Relaxed surfaces of Ni2Fe5Li5O12 (P2/m)

Miller indices refer to the conventional cell with roughly a = 5.1 Å, b = 8.8 Å, c = 5.1 Å, beta = 109.6°. A slab's termination, or an adsorbate's site, needn't be the most stable one. Unless it was free, the lattice is the bulk crystal's, which may come from another functional.

A (131) slab (25 Fe, 25 Li, 10 Ni and 60 O atoms, net moment 125 μB), relaxed in r2SCAN+U:
120
Lattice="8.3067 0 0 -4.145 12.5737 0 0 0 22.6895" pbc="T T F"
O 0.119 0.17 7.044
O 4.184 4.29 7.06
O 2.155 6.28 7.119
O 4.032 8.268 7.124
O 0.118 8.408 7.073
O -2.058 10.536 7.14
Li 2.236 12.437 7.113
Fe -0.024 2.077 7.231
Li 4.178 2.07 7.151
O 2.015 2.178 7.23
O 6.3 2.229 7.167
O -0.016 4.113 7.191
Fe 6.14 4.192 7.231
Ni 2.12 4.263 7.217
O 6.16 6.164 7.204
Li 0.01 6.407 7.194
Fe 2.002 8.325 7.245
Li -1.926 8.492 7.184
Li 4.227 10.288 7.189
Ni -0.015 10.421 7.21
O 2.071 10.396 7.226
Fe -2.125 12.406 7.232
O -0.145 12.553 7.202
Fe 4.123 6.324 7.265
O 0.018 2.148 9.213
Fe 2.111 2.118 9.224
Ni 6.225 2.104 9.249
O 6.266 4.196 9.216
O 4.217 6.301 9.216
Li 0.014 8.375 9.243
O 2.081 8.427 9.231
Ni 4.154 8.378 9.239
Li -2.058 10.354 9.175
Fe 2.09 10.427 9.187
Fe 0.023 12.526 9.174
Li 4.161 12.519 9.231
O 6.197 0.002 9.295
O 2.101 0.073 9.251
O 4.139 2.041 9.288
O 2.043 4.143 9.274
Fe 0.009 4.272 9.284
O -0.058 6.225 9.254
Fe -2.067 6.347 9.26
Li 2.083 6.369 9.337
O -2.065 8.337 9.299
O 4.094 10.476 9.314
O 0.079 10.559 9.262
Li 4.155 4.279 9.353
Ni 2.072 0.001 11.345
Fe 6.226 0.001 11.345
O 4.166 0.06 11.276
O 6.178 2.015 11.344
O 2.119 2.094 11.263
O 0.069 4.196 11.259
O -2.075 6.349 11.277
Ni 0 6.287 11.345
Li 4.153 6.287 11.345
Fe -2.07 8.342 11.3
Li 2.074 8.287 11.268
O 4.232 8.464 11.332
Li 0.003 10.415 11.281
Fe 4.156 10.432 11.29
O 2.128 10.56 11.345
Fe 4.15 2.143 11.4
Li -0.003 2.16 11.408
O 4.075 4.111 11.357
Fe 2.07 4.233 11.39
Li 6.233 4.288 11.422
O 2.075 6.226 11.413
O -0.069 8.379 11.43
O -2.119 10.481 11.427
O 4.14 12.515 11.414
Li 4.152 8.296 13.337
O 6.255 0 13.395
O -0.079 2.016 13.428
O 4.212 2.099 13.376
Li -0.014 4.2 13.446
O 2.065 4.238 13.39
Fe 2.067 6.228 13.43
Li 6.224 6.206 13.352
O 0.058 6.35 13.436
Fe -0.009 8.303 13.406
O -2.043 8.432 13.416
Ni 2.081 10.471 13.44
O 4.168 10.534 13.402
O -2.101 12.502 13.438
Fe 8.284 0.049 13.515
Li 4.146 0.056 13.458
Fe 6.217 2.148 13.502
Li 2.058 2.221 13.515
O 6.225 4.148 13.459
Ni 4.153 4.197 13.45
O 4.089 6.274 13.474
O 2.04 8.379 13.474
O -0.018 10.427 13.477
Fe -2.111 10.457 13.466
Fe 6.305 4.25 15.444
Fe 4.183 6.251 15.424
O 0.145 0.022 15.488
Fe 2.125 0.169 15.458
O 2.058 2.039 15.549
Ni 0.015 2.154 15.48
O 6.236 2.179 15.463
Li 4.079 2.287 15.501
Li 1.926 4.083 15.505
Li -0.01 6.168 15.495
O 2.146 6.411 15.486
Ni -2.12 8.312 15.473
Fe 2.166 8.383 15.458
O 0.016 8.462 15.498
O 2.007 10.346 15.523
O -2.015 10.397 15.46
Fe 0.024 10.498 15.459
Li 4.128 10.505 15.539
Li 6.071 0.138 15.576
O -0.118 4.167 15.617
O 4.274 4.307 15.566
O 6.152 6.295 15.571
O 4.122 8.285 15.63
O -0.119 12.405 15.646

A (10-1) slab (15 Fe, 15 Li, 6 Ni and 36 O atoms, net moment 74.8 μB), relaxed in r2SCAN+U with the first 24 atoms held:
72
Lattice="5.927 0 0 0 8.8914 0 0 0 24.6363" pbc="T T F"
O 5.878 3.01 11.223
O 5.878 5.881 11.223
O 3.044 0 11.26
O 5.85 0 11.267
Li 1.484 1.364 11.264
Fe 4.447 1.428 11.264
O 3.016 3.01 11.304
Ni 1.484 4.446 11.264
Fe 4.447 4.446 11.264
O 3.016 5.881 11.304
Li 1.484 7.528 11.264
Fe 4.447 7.463 11.264
Li 0.004 0 13.34
Ni 2.967 0 13.34
O 4.392 1.53 13.268
Li 0.004 2.879 13.34
Fe 2.967 2.897 13.34
O 4.368 4.446 13.324
Li 0.004 6.012 13.34
Fe 2.967 5.995 13.34
O 4.392 7.362 13.268
O 1.542 1.53 13.413
O 1.567 4.446 13.357
O 1.542 7.362 13.413
O 2.869 0 7.048
O 2.854 3.012 7.013
O 2.854 5.879 7.013
O 0.172 0 7.051
O 0.065 3.024 7.13
Ni 4.379 4.446 7.149
O 0.065 5.868 7.13
Fe 1.557 1.449 7.189
Li 4.425 1.372 7.171
Fe 1.527 4.446 7.217
Fe 1.557 7.442 7.189
Li 4.425 7.52 7.171
O 1.439 1.525 9.127
O 1.439 7.366 9.127
Ni 0.011 0 9.181
Li 2.984 0 9.23
O 4.505 1.521 9.219
Li 2.96 2.883 9.242
Fe 5.902 2.897 9.187
O 1.405 4.446 9.183
O 4.516 4.446 9.174
Li 2.96 6.008 9.242
Fe 5.902 5.995 9.187
O 4.505 7.37 9.219
O 0.098 0 15.395
O 2.907 0 15.415
O 0.056 2.998 15.417
O 2.93 3.006 15.357
Ni 4.457 4.446 15.425
O 0.056 5.894 15.417
O 2.93 5.886 15.357
Fe 1.501 1.431 15.454
Li 4.465 1.371 15.458
Fe 1.493 4.446 15.476
Fe 1.501 7.46 15.454
Li 4.465 7.52 15.458
O 1.399 1.556 17.421
Fe 5.854 2.911 17.435
O 1.335 4.446 17.442
Fe 5.854 5.98 17.435
O 1.399 7.336 17.421
Li 3.163 0 17.493
Ni 5.915 0 17.453
Li 3.02 2.869 17.518
O 4.56 4.446 17.467
Li 3.02 6.022 17.518
O 4.567 1.529 17.553
O 4.567 7.363 17.553
